Relaxed point defects in Li2TeO4 (P4122)

Each is one defect in a periodic cell, named by the atoms that it adds and removes. Nearby atoms may have rearranged, and its site needn't be the most stable one. Unless it was free, the lattice is the bulk crystal's, which may come from another functional.

F in place of one O atom (FLi32O63Te16, charge +1), loosely relaxed in r2SCAN:
112
Lattice="6.0362 6.0362 -8.3066 6.0362 -6.0362 -8.3066 -6.0362 6.0362 -8.3066" pbc="T T T"
Li 4.77 6.031 -22.859
O 4.373 3.124 -20.908
Li 6.035 4.762 -20.78
O 4.416 5.832 -20.734
O 7.682 3.142 -20.634
Li 4.413 7.497 -19.817
O 2.908 4.371 -18.824
O 6.207 1.622 -18.744
Te 7.42 3.011 -18.691
O 2.899 1.661 -18.557
O 8.928 1.659 -18.567
O 6.222 4.418 -18.641
O 2.91 7.7 -18.555
Li 4.554 4.556 -17.65
O 1.676 8.935 -16.753
O 4.419 0.189 -16.653
O 10.448 0.191 -16.657
O 1.669 2.901 -16.749
O 7.685 2.893 -16.748
O 4.45 6.25 -16.675
O 1.623 0.186 -16.567
O 7.655 0.171 -16.594
Li 6.036 1.253 -16.613
Te 3.018 1.387 -16.618
Te 9.045 1.389 -16.626
O 1.641 6.218 -16.573
Li 0.012 7.27 -16.622
Te 3.029 7.43 -16.609
O 4.378 2.901 -16.487
Li 1.475 4.548 -15.593
Li 7.517 4.53 -15.571
Li 1.481 10.588 -15.584
O 3.14 1.672 -14.671
O 9.166 1.661 -14.681
O 3.139 7.698 -14.667
Te 4.655 3.013 -14.551
O -0.18 4.403 -14.579
O 5.846 4.421 -14.584
O -0.201 10.44 -14.609
Li 4.765 0.004 -14.532
O -0.192 1.611 -14.494
O 5.851 1.618 -14.485
Te -1.389 3.012 -14.548
Li -1.25 6.017 -14.515
Li 4.782 6.043 -14.537
O -0.202 7.646 -14.517
Te -1.401 9.047 -14.54
O 3.132 4.378 -14.416
Li 1.486 1.462 -13.527
Li 7.52 1.481 -13.502
Li 1.47 7.527 -13.509
O 4.362 -2.898 -12.584
O -1.658 3.118 -12.599
O 4.37 3.156 -12.597
Te 3.009 -1.392 -12.457
Te 9.045 -1.405 -12.458
O 1.609 -0.179 -12.486
O 7.664 -0.186 -12.509
Te -3.009 4.638 -12.461
Li 0.002 4.744 -12.502
Te 3.047 4.672 -12.498
Li 6.056 4.787 -12.466
O 1.619 5.834 -12.494
Li 6.03 -1.243 -12.45
O 4.399 -0.181 -12.41
O -1.603 5.83 -12.409
O 4.433 5.878 -12.438
O 7.697 -2.906 -12.328
O 1.675 3.121 -12.282
O 7.709 3.13 -12.327
Li 4.583 1.48 -11.442
Li -1.496 7.511 -11.425
O 2.883 -1.653 -10.513
F 0.21 1.637 -10.494
O -3.123 4.364 -10.518
O 2.959 4.421 -10.512
O 6.226 -4.415 -10.427
Te 7.428 -3.016 -10.386
Li 1.331 -0.071 -10.362
Li 7.307 -0.001 -10.385
O 6.227 1.623 -10.423
Te 7.431 3.021 -10.387
Te 1.531 3.113 -10.361
Li 1.239 6.072 -10.404
O 6.228 -1.616 -10.338
O 2.85 1.657 -10.251
O 0.187 4.352 -10.333
O 6.233 4.421 -10.343
Li 4.557 -1.51 -9.368
Li -1.507 4.556 -9.318
Li 4.613 4.58 -9.32
O 1.607 2.87 -8.452
O 4.41 0.164 -8.373
Li 6.037 -4.783 -8.314
O 1.599 0.185 -8.294
Te 3.023 1.359 -8.275
O 4.366 -3.137 -8.181
O -1.648 2.902 -8.166
O 4.325 2.89 -8.186
Li 0.018 1.264 -8.12
Li 1.461 4.581 -7.231
O 3.116 1.638 -6.358
O -0.2 4.421 -6.26
O -0.19 1.631 -6.167
Te -1.403 3.028 -6.213
O 3.143 -1.666 -6.099
O -2.916 4.379 -6.092
O 3.124 4.352 -6.099
Li 1.47 1.481 -5.158
O 1.635 -0.191 -4.197
Li -1.475 1.5 -3.105
Li 1.272 0.006 -2.08

F in place of one O atom (FLi32O63Te16, charge -1), loosely relaxed in r2SCAN:
112
Lattice="6.0362 6.0362 -8.3066 6.0362 -6.0362 -8.3066 -6.0362 6.0362 -8.3066" pbc="T T T"
Li 4.772 6.023 -22.848
O 4.352 3.13 -20.903
Li 6.041 4.809 -20.761
O 4.395 5.836 -20.761
O 7.709 3.177 -20.639
Li 4.419 7.427 -19.726
O 2.894 4.38 -18.842
O 6.241 1.628 -18.746
Te 7.445 3.023 -18.697
O 2.903 1.673 -18.563
O 8.956 1.668 -18.564
O 6.24 4.408 -18.645
O 2.876 7.674 -18.525
Li 4.572 4.604 -17.662
O 1.673 2.916 -16.757
O 7.722 2.893 -16.753
O 4.42 0.198 -16.663
O 10.463 0.171 -16.678
O 1.659 8.95 -16.727
O 1.637 0.205 -16.576
O 7.674 0.181 -16.582
Li 6.05 1.245 -16.631
Te 3.036 1.411 -16.617
Te 9.07 1.38 -16.618
Te 2.999 7.422 -16.577
O 4.396 2.915 -16.511
O 1.59 6.233 -16.543
O 4.351 6.181 -16.531
Li 1.497 4.558 -15.556
O 9.185 1.64 -14.673
O 3.148 1.698 -14.69
Te 4.676 3.048 -14.562
O -0.201 4.415 -14.595
O 5.913 4.417 -14.587
O 3.11 7.75 -14.645
O -0.189 10.45 -14.559
Li 4.788 0.017 -14.546
O -0.178 1.606 -14.498
O 5.863 1.63 -14.529
Te -1.381 3.006 -14.526
O 3.231 4.458 -14.485
Li -1.276 6.043 -14.543
Li 4.785 6.02 -14.513
O -0.175 7.658 -14.451
Te -1.39 9.041 -14.549
Li 7.512 1.475 -13.514
Li 1.523 1.567 -13.527
Li 1.483 7.587 -13.493
O 4.378 -2.87 -12.592
O -1.651 3.099 -12.576
O 4.389 3.153 -12.64
O 1.647 3.336 -12.609
Te 9.043 -1.406 -12.49
Te 3.023 -1.344 -12.455
Li 6.034 -1.254 -12.467
O 7.652 -0.192 -12.513
O 1.627 -0.137 -12.5
Te 3.001 4.689 -12.531
Li 6.032 4.76 -12.456
Li 0.06 4.861 -12.519
O 1.666 5.973 -12.516
O 4.438 -0.165 -12.448
Te -3.007 4.621 -12.449
O -1.625 5.837 -12.423
O 4.439 5.853 -12.427
O 7.68 -2.907 -12.335
O 7.709 3.11 -12.301
Li 4.552 1.49 -11.411
Li -1.466 7.512 -11.433
O 2.871 4.348 -10.594
O 2.92 -1.659 -10.517
Te 1.294 3.051 -10.458
O -3.133 4.355 -10.505
O 6.226 -4.413 -10.428
Te 7.422 -3.009 -10.39
Li 7.299 0.001 -10.371
O 6.219 1.61 -10.413
Te 7.417 3.005 -10.356
Li 1.288 6.056 -10.418
O 6.218 -1.614 -10.34
Li 1.268 0 -10.299
O 6.223 4.412 -10.333
O 0.14 4.522 -10.33
F -0.276 1.109 -10.205
O 3.066 1.431 -10.209
Li 4.504 4.51 -9.38
Li 4.562 -1.448 -9.306
Li -1.488 4.576 -9.339
O 1.709 2.854 -8.427
Li 6.04 -4.788 -8.313
Li 6.006 1.24 -8.274
Te 3.033 1.355 -8.344
O 4.387 -3.149 -8.169
O 4.432 0.134 -8.206
O 1.623 0.154 -8.218
Li -0.007 1.17 -8.226
O -1.67 2.892 -8.167
O 4.431 2.885 -8.167
Li 1.52 -1.495 -7.27
Li 1.497 4.497 -7.32
Li -4.565 4.575 -7.255
O 3.152 1.668 -6.363
O -0.182 4.424 -6.293
O -0.205 1.626 -6.162
Te -1.394 3.036 -6.226
O 3.129 -1.706 -6.076
O -2.898 4.408 -6.093
O 3.128 4.371 -6.116
Li 1.5 1.459 -5.221
O 1.63 -0.21 -4.186
Li -1.477 1.483 -3.136
Li 1.26 -0.002 -2.08

F in place of one O atom (FLi32O63Te16, atomic moments summing to 0.9 μB), loosely relaxed in r2SCAN:
112
Lattice="6.0362 6.0362 -8.3066 6.0362 -6.0362 -8.3066 -6.0362 6.0362 -8.3066" pbc="T T T"
Li 4.773 6.024 -22.854
O 4.369 3.124 -20.905
Li 6.038 4.786 -20.769
O 4.406 5.831 -20.744
O 7.694 3.156 -20.635
Li 4.424 7.472 -19.78
O 2.903 4.371 -18.832
O 6.223 1.627 -18.745
Te 7.432 3.019 -18.692
O 2.902 1.663 -18.562
O 8.94 1.664 -18.565
O 6.228 4.417 -18.641
O 2.895 7.695 -18.544
Li 4.56 4.569 -17.652
O 1.667 2.908 -16.752
O 4.417 0.194 -16.654
O 10.453 0.183 -16.664
O 7.698 2.893 -16.75
O 1.673 8.941 -16.747
O 1.628 0.193 -16.569
O 7.664 0.175 -16.584
Li 6.043 1.25 -16.62
Te 3.022 1.401 -16.621
Te 9.055 1.387 -16.623
O 1.632 6.227 -16.567
O 4.424 6.229 -16.631
Li 0 7.271 -16.6
Te 3.029 7.43 -16.598
O 4.382 2.905 -16.493
Li 7.532 4.537 -15.574
Li 1.484 4.557 -15.579
O 9.173 1.649 -14.678
O 3.142 1.683 -14.682
O 3.132 7.717 -14.66
Te 4.661 3.031 -14.553
O -0.19 4.408 -14.587
O 5.872 4.421 -14.587
O -0.192 10.443 -14.582
Li 4.774 0.01 -14.537
O -0.188 1.608 -14.497
O 5.853 1.624 -14.505
Te -1.388 3.008 -14.539
Li -1.263 6.033 -14.534
Li 4.775 6.035 -14.518
O -0.179 7.652 -14.489
Te -1.393 9.039 -14.542
O 3.171 4.414 -14.449
Li 1.5 1.508 -13.527
Li 7.515 1.474 -13.508
Li 1.48 7.551 -13.504
O 4.369 -2.888 -12.588
O -1.659 3.112 -12.591
O 4.377 3.154 -12.616
Te 3.015 -1.376 -12.454
Te 9.048 -1.413 -12.472
Li 6.032 -1.247 -12.456
O 1.62 -0.162 -12.495
O 7.661 -0.195 -12.51
Te -3.015 4.629 -12.457
Te 3.017 4.674 -12.51
Li 0.024 4.794 -12.505
Li 6.037 4.776 -12.462
O 1.636 5.899 -12.516
O 4.416 -0.176 -12.423
O 1.662 3.222 -12.444
O -1.619 5.834 -12.423
O 4.426 5.865 -12.44
O 7.691 -2.911 -12.329
O 7.703 3.12 -12.321
Li 4.559 1.486 -11.419
Li -1.481 7.508 -11.43
O 2.9 -1.653 -10.511
O -3.133 4.366 -10.514
O 2.92 4.409 -10.548
O 6.225 -4.416 -10.428
Te 7.428 -3.018 -10.387
Li 7.306 -0.002 -10.38
F -0.039 1.392 -10.403
O 6.226 1.616 -10.419
Te 7.421 3.018 -10.381
Te 1.42 3.092 -10.402
Li 1.265 6.067 -10.422
O 6.227 -1.619 -10.34
Li 1.304 -0.033 -10.331
O 0.142 4.448 -10.341
O 6.224 4.418 -10.338
O 2.959 1.544 -10.22
Li 4.562 -1.482 -9.336
Li 4.558 4.549 -9.348
Li -1.508 4.57 -9.33
O 1.661 2.857 -8.403
Li 6.037 -4.786 -8.313
O 1.618 0.164 -8.25
O 4.427 0.15 -8.293
Te 3.031 1.36 -8.3
O 4.373 -3.143 -8.175
O -1.652 2.907 -8.168
O 4.382 2.888 -8.173
Li 0.031 1.234 -8.144
Li 1.482 4.538 -7.262
Li -4.56 4.559 -7.268
O 3.145 1.642 -6.353
O -0.191 4.423 -6.27
O -0.196 1.63 -6.163
Te -1.399 3.032 -6.219
O 3.133 -1.685 -6.091
O -2.908 4.39 -6.092
O 3.128 4.357 -6.105
Li 1.489 1.472 -5.188
O 1.628 -0.2 -4.197
Li -1.477 1.487 -3.122
Li 1.267 0 -2.082
